Relaxed structures: Ba4GaTaO8

The amount of Rb in Ba4GaTaO8 was varied, by putting it in place of one Ba atom (site 1 of 2) in cells of 42, 28 and 14 atoms. In each cell the atoms and the lattice relaxed.

Ba4GaTaO8 (Cmmm), relaxed in LDA (Quantum ESPRESSO):
{"group": "Cmmm", "cell": {"a": 5.678, "b": 13.085, "c": 5.668}, "sites": [["Ba", "4i", 0, 0.3522, 0], ["Ba", "4j", 0, 0.1444, 0.5], ["Ga", "2a", 0, 0, 0], ["O", "4i", 0, 0.1503, 0], ["O", "4j", 0, 0.3469, 0.5], ["O", "8o", 0.2457, 0.5, 0.2542], ["Ta", "2c", 0, 0.5, 0.5]]}

Ba4GaTaO8 (Cmmm), relaxed in BEEF-vdW (VASP):
{"group": "Cmmm", "cell": {"a": 5.844, "b": 13.345, "c": 5.835}, "sites": [["Ba", "4i", 0, 0.3532, 0], ["Ba", "4j", 0, 0.1438, 0.5], ["Ga", "2a", 0, 0, 0], ["O", "4i", 0, 0.1492, 0], ["O", "4j", 0, 0.3471, 0.5], ["O", "8o", 0.2426, 0.5, 0.2572], ["Ta", "2c", 0, 0.5, 0.5]]}

Ba4GaTaO8 (Cmmm), relaxed in r2SCAN+D3(BJ)-ATM (our DFT code):
{"group": "Cmmm", "cell": {"a": 5.741, "b": 13.231, "c": 5.732}, "sites": [["Ba", "4i", 0, 0.3524, 0], ["Ba", "4j", 0, 0.1443, 0.5], ["Ga", "2a", 0, 0, 0], ["O", "4i", 0, 0.1487, 0], ["O", "4j", 0, 0.3478, 0.5], ["O", "8o", 0.2446, 0.5, 0.2553], ["Ta", "2c", 0, 0.5, 0.5]]}

Ba4GaTaO8 (Cmmm), relaxed in HISS (our DFT code):
{"group": "Cmmm", "cell": {"a": 5.728, "b": 13.199, "c": 5.718}, "sites": [["Ba", "4i", 0, 0.3528, 0], ["Ba", "4j", 0, 0.144, 0.5], ["Ga", "2a", 0, 0, 0], ["O", "4i", 0, 0.1475, 0], ["O", "4j", 0, 0.3484, 0.5], ["O", "8o", 0.2439, 0.5, 0.2561], ["Ta", "2c", 0, 0.5, 0.5]]}

Ba4GaTaO8 (Cmmm), relaxed in HSE06 (our DFT code):
{"group": "Cmmm", "cell": {"a": 5.757, "b": 13.21, "c": 5.748}, "sites": [["Ba", "4i", 0, 0.353, 0], ["Ba", "4j", 0, 0.1436, 0.5], ["Ga", "2a", 0, 0, 0], ["O", "4i", 0, 0.1482, 0], ["O", "4j", 0, 0.3479, 0.5], ["O", "8o", 0.2436, 0.5, 0.2563], ["Ta", "2c", 0, 0.5, 0.5]]}

Rb substituting for Ba (site 1 of 2) in Ba4GaTaO8 (Cmmm), 8.33% Rb, spin-polarized, relaxed in r2SCAN (our DFT code):
42
Lattice="-5.7469 0 5.7474 2.8678 -6.6666 5.7418 2.8678 6.6666 5.7418" pbc="T T T"
Ba -0.002 -1.911 2.872
Ta -2.874 -0.016 2.895
Ba -0.002 1.929 2.872
O -1.446 0.022 4.257
O 1.469 0.043 4.286
Ga 2.868 -6.653 5.744
Rb -2.875 -2.024 5.746
O 0.106 -1.952 5.74
Ga -0.004 0.013 5.741
Ba -2.875 1.92 5.746
O 2.758 4.714 5.746
O -0.008 1.986 5.751
O 1.395 -6.624 7.2
O -4.304 0.022 7.234
O -1.445 0.018 7.233
O 1.463 0.024 7.209
O 0.002 4.666 8.524
O -0.026 -4.642 8.599
O 2.866 -2.016 8.614
Ba -0.015 -1.924 8.593
Ta -2.877 -0.016 8.596
Ta 2.866 -0.004 8.614
Ba -0.006 1.932 8.635
O -2.857 2.025 8.633
O 2.866 2.021 8.614
O -2.885 -2 8.709
O -1.465 -0.004 10.032
O 1.461 -0.027 10.014
O 4.269 0.024 10.018
O -2.875 -4.68 11.482
Ba -2.876 -1.955 11.486
O -0.008 -2.01 11.487
Ba 2.86 -1.955 11.489
Ga -0.008 -0.056 11.487
O -0.008 1.871 11.487
Ba -2.863 1.954 11.483
Ba 2.848 1.954 11.492
O 1.45 -0.004 12.942
O -1.476 -0.027 12.96
Ba -0.009 1.932 14.34
Ba 0 -1.924 14.382
O 1.43 0.018 15.741

Rb substituting for Ba (site 1 of 2) in Ba4GaTaO8 (Cmmm), 8.33% Rb, spin-polarized, relaxed in PBEsol (our DFT code):
42
Lattice="-5.7205 0 5.715 2.8598 -6.5923 5.7145 2.8598 6.5923 5.7145" pbc="T T T"
Ga 0.002 0.004 0.004
Ba 0 -1.891 2.857
Ta -2.86 -0.017 2.878
Ba 0 1.906 2.857
O -1.433 0.023 4.236
O 1.462 0.049 4.267
Rb -2.86 -2 5.715
O 0.119 -1.963 5.713
Ga -0.002 0.004 5.711
Ba -2.86 1.902 5.715
O -0.009 1.987 5.721
O 2.741 4.629 5.717
O 1.397 -6.543 7.163
O -4.288 0.023 7.194
O -1.432 0.017 7.193
O 1.459 0.03 7.173
O 0.014 4.592 8.477
O -0.022 -4.57 8.556
O 2.86 -2.011 8.572
Ba -0.008 -1.9 8.55
Ta -2.86 -0.017 8.552
Ta 2.86 0.001 8.572
Ba -0.002 1.909 8.596
O -2.839 2.022 8.588
O 2.86 2.021 8.572
O -2.875 -2 8.667
O -1.456 -0.01 9.977
O 1.458 -0.025 9.967
O 4.26 0.03 9.971
O -2.852 -4.605 11.423
O -0.001 -2.013 11.429
Ba -2.861 -1.931 11.424
Ba 2.86 -1.931 11.435
Ga -0.001 -0.053 11.429
Ba -2.839 1.938 11.42
O -0.001 1.874 11.429
Ba 2.838 1.938 11.439
O -1.459 -0.025 12.891
O 1.455 -0.01 12.882
Ba 0.006 -1.9 14.308
Ba 0.001 1.909 14.262
O 1.431 0.017 15.665

Rb substituting for Ba (site 1 of 2) in Ba4GaTaO8 (Cmmm), 8.33% Rb, spin-polarized, relaxed in BEEF-vdW (VASP):
42
Lattice="-5.8407 0 5.8381 2.917 -6.705 5.8347 2.917 6.705 5.8347" pbc="T T T"
Ba -0.001 -1.917 2.918
Ta -2.92 -0.015 2.938
Ba -0.001 1.936 2.918
O -1.479 0.027 4.307
O 1.503 0.051 4.35
Ga 2.917 -6.699 5.838
Rb -2.921 -2.034 5.837
O 0.114 -1.975 5.832
Ga -0.002 0.006 5.833
Ba -2.921 1.921 5.837
O -0.015 2.001 5.845
O 2.801 4.73 5.838
O 1.412 -6.654 7.321
O 1.5 0.027 7.336
O -4.364 0.027 7.367
O -1.476 0.019 7.366
O -0.029 -4.653 8.732
Ba -0.01 -1.931 8.733
Ta -2.922 -0.015 8.736
O 0.009 4.685 8.653
O 2.916 -2.039 8.753
Ta 2.916 -0.002 8.753
Ba -0.004 1.936 8.776
O 2.916 2.047 8.753
O -2.897 2.052 8.776
O -2.935 -2.02 8.856
O -1.499 -0.007 10.186
O 1.498 -0.026 10.164
O 4.332 0.027 10.169
O -2.911 -4.703 11.663
Ba -2.921 -1.957 11.669
O -0.004 -2.034 11.672
Ba 2.913 -1.957 11.674
Ga -0.004 -0.059 11.672
O -0.004 1.885 11.672
Ba -2.904 1.958 11.667
Ba 2.895 1.958 11.676
O -1.507 -0.026 13.179
O 1.49 -0.007 13.157
Ba 0.001 -1.931 14.61
Ba -0.005 1.936 14.567
O 1.467 0.019 15.978

Rb substituting for Ba (site 1 of 2) in Ba4GaTaO8 (Cmmm), 8.33% Rb, spin-polarized, relaxed in r2SCAN+D3(BJ)-ATM (our DFT code):
42
Lattice="-5.7324 0 5.7311 2.8589 -6.6506 5.7238 2.8589 6.6506 5.7238" pbc="T T T"
Ba -0.002 -1.91 2.863
Ta -2.866 -0.015 2.887
Ba -0.002 1.929 2.863
O -1.441 0.022 4.247
O 1.463 0.044 4.273
Ga 2.859 -6.639 5.727
Rb -2.869 -2.02 5.729
O 0.103 -1.955 5.722
Ga -0.005 0.012 5.723
Ba -2.869 1.922 5.729
O -0.009 1.987 5.737
O 2.751 4.695 5.729
O 1.391 -6.607 7.177
O -4.296 0.022 7.21
O -1.441 0.016 7.209
O 1.457 0.023 7.184
O -0.001 4.652 8.499
O -0.029 -4.627 8.576
O 2.857 -2.016 8.587
Ba -0.017 -1.924 8.566
Ta -2.871 -0.015 8.57
Ta 2.857 -0.004 8.587
Ba -0.007 1.932 8.605
O -2.849 2.023 8.605
O 2.857 2.019 8.587
O -2.877 -1.999 8.682
O -1.461 0 10.005
O 1.452 -0.027 9.985
O 4.256 0.023 9.99
O -2.87 -4.664 11.444
Ba -2.861 1.955 11.449
Ba -2.87 -1.954 11.452
O -0.01 -2.012 11.452
Ba 2.851 -1.954 11.453
Ga -0.01 -0.06 11.452
O -0.01 1.871 11.452
Ba 2.841 1.955 11.456
O -1.471 -0.027 12.92
O 1.442 0 12.9
Ba -0.002 -1.924 14.339
Ba -0.013 1.932 14.3
O 1.422 0.016 15.696

Rb substituting for Ba (site 1 of 2) in Ba4GaTaO8 (Cmmm), 8.33% Rb, spin-polarized, relaxed in HISS (our DFT code):
42
Lattice="-5.7493 0 5.742 2.8418 -6.6277 5.7091 2.8418 6.6277 5.7091" pbc="T T T"
Ba -0.011 -1.892 2.86
Ba -0.011 1.909 2.86
O -1.472 0.022 4.22
O 1.469 0.042 4.259
Rb -2.886 -1.957 5.731
O 0.079 -1.945 5.709
Ba 2.834 -1.94 5.716
Ga -0.025 -0.02 5.707
Ba -2.886 1.906 5.731
O -0.016 1.941 5.734
Ba 2.764 1.955 5.716
O 2.741 4.683 5.72
Ga 2.845 6.607 5.722
O 1.351 -6.585 7.17
O -4.299 0.022 7.242
O -1.467 0.02 7.229
O 1.442 0.021 7.179
Ba -0.045 -1.918 8.532
Ba -0.027 1.917 8.503
O -0.07 4.657 8.455
O -0.064 -4.612 8.553
O 2.831 -1.997 8.569
Ta -2.887 -0.003 8.589
Ta 2.831 -0.006 8.569
O -2.866 2.016 8.618
O 2.831 2.008 8.569
O -2.86 -1.971 8.716
O 1.422 -0.014 9.968
O 4.22 0.021 9.959
O -1.453 0.074 10.037
O -2.914 -4.687 11.437
O -0.044 -2.053 11.44
Ba 2.828 -1.94 11.422
Ga -0.044 -0.175 11.44
O -0.044 1.861 11.44
Ba 2.898 1.955 11.423
O 1.366 0.074 12.843
O -1.51 -0.014 12.913
Ba -0.043 -1.918 14.349
Ta 2.799 -0.003 14.291
Ba -0.061 1.917 14.377
O 1.379 0.02 15.651

Rb substituting for Ba (site 1 of 2) in Ba4GaTaO8 (Cmmm), 8.33% Rb, spin-polarized, relaxed in HSE06 (our DFT code):
42
Lattice="-5.7821 0 5.776 2.8568 -6.6333 5.7418 2.8568 6.6333 5.7418" pbc="T T T"
Ba -0.011 -1.889 2.877
Ba -0.011 1.909 2.877
O -1.482 0.023 4.241
O 1.476 0.045 4.283
O 2.849 -4.683 5.726
O 0.08 -1.953 5.74
Ba 2.849 -1.936 5.748
Ga -0.018 -0.019 5.742
Rb -2.902 -1.97 5.765
Ba -2.902 1.904 5.765
O -0.015 1.95 5.769
Ba 2.78 1.952 5.75
O 2.754 4.68 5.755
Ga 2.852 6.615 5.753
O 1.358 -6.588 7.212
O 1.45 0.021 7.221
O -4.323 0.023 7.288
O -1.479 0.023 7.275
O -0.077 4.66 8.495
Ta -0.041 -6.631 8.634
O -0.064 -4.606 8.599
O 2.845 -2.01 8.618
Ba -0.046 -1.914 8.583
Ta -2.907 0.002 8.637
Ta 2.845 -0.01 8.618
Ba -0.027 1.913 8.554
O 2.845 2.016 8.618
O -2.884 2.027 8.672
O -2.871 -1.973 8.776
O 1.433 -0.023 10.019
O 4.241 0.021 10.016
O -1.465 0.083 10.095
O -0.046 -2.062 11.506
Ba 2.842 -1.936 11.489
Ga -0.046 -0.17 11.506
O -0.046 1.836 11.506
Ba 2.91 1.952 11.487
O 1.374 0.083 12.917
O -1.525 -0.023 12.994
Ba -0.045 -1.914 14.43
Ba -0.065 1.913 14.458
O 1.387 0.023 15.738

Rb substituting for Ba (site 1 of 2) in Ba4GaTaO8 (Cmmm), 12.5% Rb, spin-polarized, relaxed in r2SCAN (our DFT code):
28
Lattice="2.8702 -6.6878 0 5.7323 -0.0036 5.7444 -5.7323 0.0036 5.7444" pbc="T T T"
O 1.407 -6.665 1.464
O 1.442 -0.015 1.485
O 0.002 -4.657 2.885
Ba 2.871 -4.747 2.86
Ba -0.002 -1.925 2.883
Ta -2.866 -0.016 2.897
O 2.865 -2.001 2.966
O 1.432 -6.667 4.264
O 4.329 -6.639 4.285
Ga 2.868 -6.663 5.744
O -2.837 -4.806 5.744
Ba -0.004 -4.761 5.744
O 2.846 -4.687 5.744
Ba 5.748 -4.74 5.744
Rb -2.857 -2.038 5.744
O 0.105 -1.954 5.744
O 5.622 -2 5.744
Ba 2.859 -1.944 5.744
Ga 5.743 -0.059 5.744
O 1.432 -6.667 7.224
O 4.329 -6.639 7.204
O 2.865 -2.001 8.523
O 0.002 -4.657 8.604
Ba 2.871 -4.747 8.628
Ba -0.002 -1.925 8.606
Ta -2.866 -0.016 8.592
O 1.407 -6.665 10.025
O 1.442 -0.015 10.004

Rb substituting for Ba (site 1 of 2) in Ba4GaTaO8 (Cmmm), 12.5% Rb, spin-polarized, relaxed in PBEsol (our DFT code):
28
Lattice="2.8583 -6.61 0 5.7142 -0.0011 5.7147 -5.7142 0.0011 5.7147" pbc="T T T"
O 1.402 -6.589 1.457
O 1.435 -0.013 1.479
Ba 2.859 -4.694 2.843
O 0.004 -4.583 2.869
Ba -0.001 -1.9 2.87
Ta -2.857 -0.015 2.881
O 2.856 -1.998 2.957
O 1.428 -6.589 4.242
O 4.313 -6.554 4.263
Ga 2.854 -6.598 5.715
O -2.835 -4.731 5.715
Ba -0.012 -4.699 5.715
Ba 5.731 -4.679 5.715
O 2.834 -4.613 5.715
Rb -2.847 -2.013 5.715
O 0.112 -1.963 5.715
O 5.599 -2.002 5.715
Ba 2.847 -1.922 5.715
Ga 5.719 -0.057 5.715
O 1.428 -6.589 7.187
O 4.313 -6.554 7.166
O 2.856 -1.998 8.472
Ta -2.857 -0.015 8.548
Ba 2.859 -4.694 8.586
O 0.004 -4.583 8.56
Ba -0.001 -1.9 8.56
O 1.402 -6.589 9.973
O 1.435 -0.013 9.95

Rb substituting for Ba (site 1 of 2) in Ba4GaTaO8 (Cmmm), 12.5% Rb, spin-polarized, relaxed in BEEF-vdW (VASP):
28
Lattice="2.922 -6.7235 0 5.8374 -0.0028 5.8385 -5.8374 0.0028 5.8385" pbc="T T T"
O 1.421 -6.7 1.498
O 1.479 -0.012 1.528
Ba 2.923 -4.78 2.905
O 0.004 -4.667 2.929
Ba -0.001 -1.929 2.932
Ta -2.918 -0.016 2.943
O 2.917 -2.021 3.024
O 1.446 -6.701 4.317
O 4.418 -6.668 4.347
Ga 2.917 -6.707 5.838
O -2.889 -4.833 5.838
Ba -0.007 -4.799 5.838
Ba 5.856 -4.771 5.838
O 2.891 -4.711 5.838
Rb -2.909 -2.05 5.838
O 0.109 -1.973 5.838
O 5.725 -2.016 5.838
Ba 2.91 -1.946 5.838
Ga 5.85 -0.059 5.838
O 4.418 -6.668 7.33
O 1.446 -6.701 7.36
O 0.004 -4.667 8.748
O 2.917 -2.021 8.653
Ba -0.001 -1.929 8.745
Ta -2.918 -0.016 8.734
Ba 2.923 -4.78 8.772
O 1.479 -0.012 10.149
O 1.421 -6.7 10.179

Rb substituting for Ba (site 1 of 2) in Ba4GaTaO8 (Cmmm), 12.5% Rb, spin-polarized, relaxed in r2SCAN+D3(BJ)-ATM (our DFT code):
28
Lattice="2.8605 -6.6728 0 5.714 -0.0031 5.7277 -5.714 0.0031 5.7277" pbc="T T T"
O 1.404 -6.65 1.458
O 1.435 -0.017 1.478
Ba 2.861 -4.732 2.851
O 0.003 -4.645 2.882
Ba -0.001 -1.925 2.874
Ta -2.857 -0.017 2.888
O 2.857 -2 2.955
O 1.43 -6.655 4.255
O 4.314 -6.623 4.274
Ga 2.858 -6.644 5.728
O -2.829 -4.787 5.728
Ba -0.007 -4.746 5.728
O 2.834 -4.669 5.728
Ba 5.729 -4.724 5.728
Rb -2.846 -2.034 5.728
O 0.107 -1.955 5.728
O 5.601 -2 5.728
Ba 2.85 -1.945 5.728
Ga 5.72 -0.056 5.728
O 1.43 -6.655 7.2
O 4.314 -6.623 7.181
O 2.857 -2 8.5
Ba 2.861 -4.732 8.605
O 0.003 -4.645 8.573
Ba -0.001 -1.925 8.582
Ta -2.857 -0.017 8.568
O 1.404 -6.65 9.997
O 1.435 -0.017 9.978

Rb substituting for Ba (site 1 of 2) in Ba4GaTaO8 (Cmmm), 12.5% Rb, spin-polarized, relaxed in HISS (our DFT code):
28
Lattice="2.8586 -6.6548 0 5.7211 0.0016 5.7034 -5.7211 -0.0016 5.7034" pbc="T T T"
O 1.404 -6.594 1.443
O 4.29 -6.623 1.453
Ba 2.858 -4.73 2.901
O -0.003 -4.634 2.879
O 2.863 -1.968 2.934
Ba -0.002 -1.921 2.884
Ta -2.86 -0.008 2.873
O 1.422 -6.634 4.228
O 4.319 -6.605 4.238
O -2.853 -4.797 5.703
Ba 0.102 -4.714 5.703
O 2.834 -4.696 5.703
Ba 5.617 -4.704 5.703
O 5.619 -2.052 5.703
Rb -2.84 -1.987 5.703
O 0.102 -1.963 5.703
Ba 2.843 -1.912 5.703
Ga 5.741 -0.187 5.703
Ga -0.01 -0.032 5.703
O 1.422 -6.634 7.179
O 4.319 -6.605 7.169
Ba 2.858 -4.73 8.506
O -0.003 -4.634 8.528
O 2.863 -1.968 8.473
Ba -0.002 -1.921 8.523
Ta -2.86 -0.008 8.534
O 1.404 -6.594 9.964
O 4.29 -6.623 9.953

Rb substituting for Ba (site 1 of 2) in Ba4GaTaO8 (Cmmm), 12.5% Rb, spin-polarized, relaxed in HSE06 (our DFT code):
28
Lattice="2.8735 -6.7068 0 5.7304 -0.0072 5.735 -5.7304 0.0072 5.735" pbc="T T T"
O 1.403 -6.688 1.471
O 1.447 -0.029 1.499
Ba 2.876 -4.764 2.82
Ba 0.006 -1.92 2.792
O -0.006 -4.692 2.875
Ta -2.862 -0.024 2.878
O 2.867 -2.008 2.962
O 1.441 -6.698 4.262
O 4.317 -6.699 4.299
Ga 2.883 -6.523 5.735
Ba -0.042 -4.868 5.735
O -2.818 -4.808 5.735
Ba 5.793 -4.764 5.735
O 2.85 -4.625 5.735
Rb -2.894 -2.051 5.735
Ba 2.947 -1.961 5.735
O 5.611 -1.988 5.735
O 0.055 -1.939 5.735
Ga 5.734 -0.031 5.735
O 1.441 -6.698 7.208
O 4.317 -6.699 7.171
O 2.867 -2.008 8.508
Ba 2.876 -4.764 8.65
O -0.006 -4.692 8.595
Ta -2.862 -0.024 8.592
Ba 0.006 -1.92 8.678
O 1.403 -6.688 9.999
O 1.447 -0.029 9.971

Rb substituting for Ba (site 1 of 2) in Ba4GaTaO8 (Cmmm), 25% Rb, spin-polarized, relaxed in r2SCAN (our DFT code):
14
Lattice="0 0 -5.7401 -5.7178 0 0 -2.8589 6.7549 0" pbc="T T T"
O -4.284 0.022 -4.266
O -1.434 0.022 -4.266
Ba -5.718 1.974 -2.87
O -2.859 2.033 -2.87
O -5.718 4.757 -2.87
Ba -2.859 4.819 -2.87
Ta -5.718 6.705 -2.87
O -4.284 0.022 -1.474
O -1.434 0.022 -1.474
Ga -5.718 0.037 0
O -5.718 1.949 0
Ba -2.859 1.895 0
Rb -5.718 4.709 0
O -2.859 4.811 0

Rb substituting for Ba (site 1 of 2) in Ba4GaTaO8 (Cmmm), 25% Rb, spin-polarized, relaxed in PBEsol (our DFT code):
14
Lattice="0 0 -5.7181 -5.713 0 0 -2.8565 6.6426 0" pbc="T T T"
O -4.28 0.043 -4.243
O -1.433 0.043 -4.243
Ba -5.713 1.936 -2.859
O -2.856 2.041 -2.859
O -5.713 4.659 -2.859
Ba -2.856 4.737 -2.859
Ta -5.713 6.61 -2.859
O -4.28 0.043 -1.475
O -1.433 0.043 -1.475
O -5.713 1.897 0
Ba -2.856 1.902 0
Rb -5.713 4.635 0
O -2.856 4.666 0
Ga -2.856 6.602 0

Rb substituting for Ba (site 1 of 2) in Ba4GaTaO8 (Cmmm), 25% Rb, spin-polarized, relaxed in LDA (Quantum ESPRESSO):
14
Lattice="0 0 -5.6496 -5.6547 0 0 -2.8274 6.6039 0" pbc="T T T"
O -4.242 0.038 -4.201
O -1.413 0.038 -4.201
Ba -5.655 1.939 -2.825
O -2.827 2.024 -2.825
O -5.655 4.625 -2.825
Ba -2.827 4.697 -2.825
Ta -5.655 6.571 -2.825
O -4.242 0.038 -1.449
O -1.413 0.038 -1.449
O -5.655 1.897 0
Ba -2.827 1.913 0
Rb -5.655 4.615 0
O -2.827 4.629 0
Ga -2.827 6.561 0

Rb substituting for Ba (site 1 of 2) in Ba4GaTaO8 (Cmmm), 25% Rb, spin-polarized, relaxed in BEEF-vdW (VASP):
14
Lattice="0 0 -5.845 -5.8433 0 0 -2.9217 6.7695 0" pbc="T T T"
O -4.364 0.042 -4.324
O -1.48 0.042 -4.324
Ba -5.843 1.966 -2.923
O -2.922 2.074 -2.923
O -5.843 4.765 -2.923
Ba -2.922 4.837 -2.923
Ta -5.843 6.732 -2.923
O -4.364 0.042 -1.522
O -1.48 0.042 -1.522
O -5.843 1.914 0
Ba -2.922 1.909 0
Rb -5.843 4.717 0
O -2.922 4.79 0
Ga -2.922 6.742 0

Rb substituting for Ba (site 1 of 2) in Ba4GaTaO8 (Cmmm), 25% Rb, spin-polarized, relaxed in r2SCAN+D3(BJ)-ATM (our DFT code):
14
Lattice="0 0 -5.7079 -5.7079 0 0 -2.854 6.7361 0" pbc="T T T"
O -4.28 0.023 -4.243
O -1.428 0.023 -4.243
Ba -5.708 1.975 -2.854
O -2.854 2.034 -2.854
O -5.708 4.738 -2.854
Ba -2.854 4.799 -2.854
Ta -5.708 6.687 -2.854
O -4.28 0.023 -1.465
O -1.428 0.023 -1.465
Ga -5.708 0.028 0
O -5.708 1.949 0
Ba -2.854 1.901 0
Rb -5.708 4.696 0
O -2.854 4.782 0

Rb substituting for Ba (site 1 of 2) in Ba4GaTaO8 (Cmmm), 25% Rb, spin-polarized, relaxed in HISS (our DFT code):
14
Lattice="0 0 -5.6726 -5.6507 0 0 -2.8253 6.8262 0" pbc="T T T"
O -7.073 6.823 -4.227
O -4.228 6.823 -4.227
Ba -5.651 2.007 -2.836
O -2.825 2.005 -2.836
O -5.651 4.829 -2.836
Ba -2.825 4.889 -2.836
Ta -5.651 6.773 -2.836
O -7.073 6.823 -1.446
O -4.228 6.823 -1.446
Ga -5.651 0.166 0
Ba -2.825 1.875 0
O -5.651 2.032 0
Rb -5.651 4.762 0
O -2.825 4.807 0

Rb substituting for Ba (site 1 of 2) in Ba4GaTaO8 (Cmmm), 25% Rb, spin-polarized, relaxed in HSE06 (our DFT code):
14
Lattice="0 0 -5.7172 -5.692 0 0 -2.846 6.8192 0" pbc="T T T"
O -7.119 6.815 -4.254
O -4.265 6.815 -4.254
Ba -5.692 1.992 -2.859
O -2.846 2.014 -2.859
O -5.692 4.814 -2.859
Ba -2.846 4.892 -2.859
Ta -5.692 6.764 -2.859
O -7.119 6.815 -1.463
O -4.265 6.815 -1.463
Ga -5.692 0.15 0
Ba -2.846 1.859 0
O -5.692 2.024 0
Rb -5.692 4.748 0
O -2.846 4.857 0
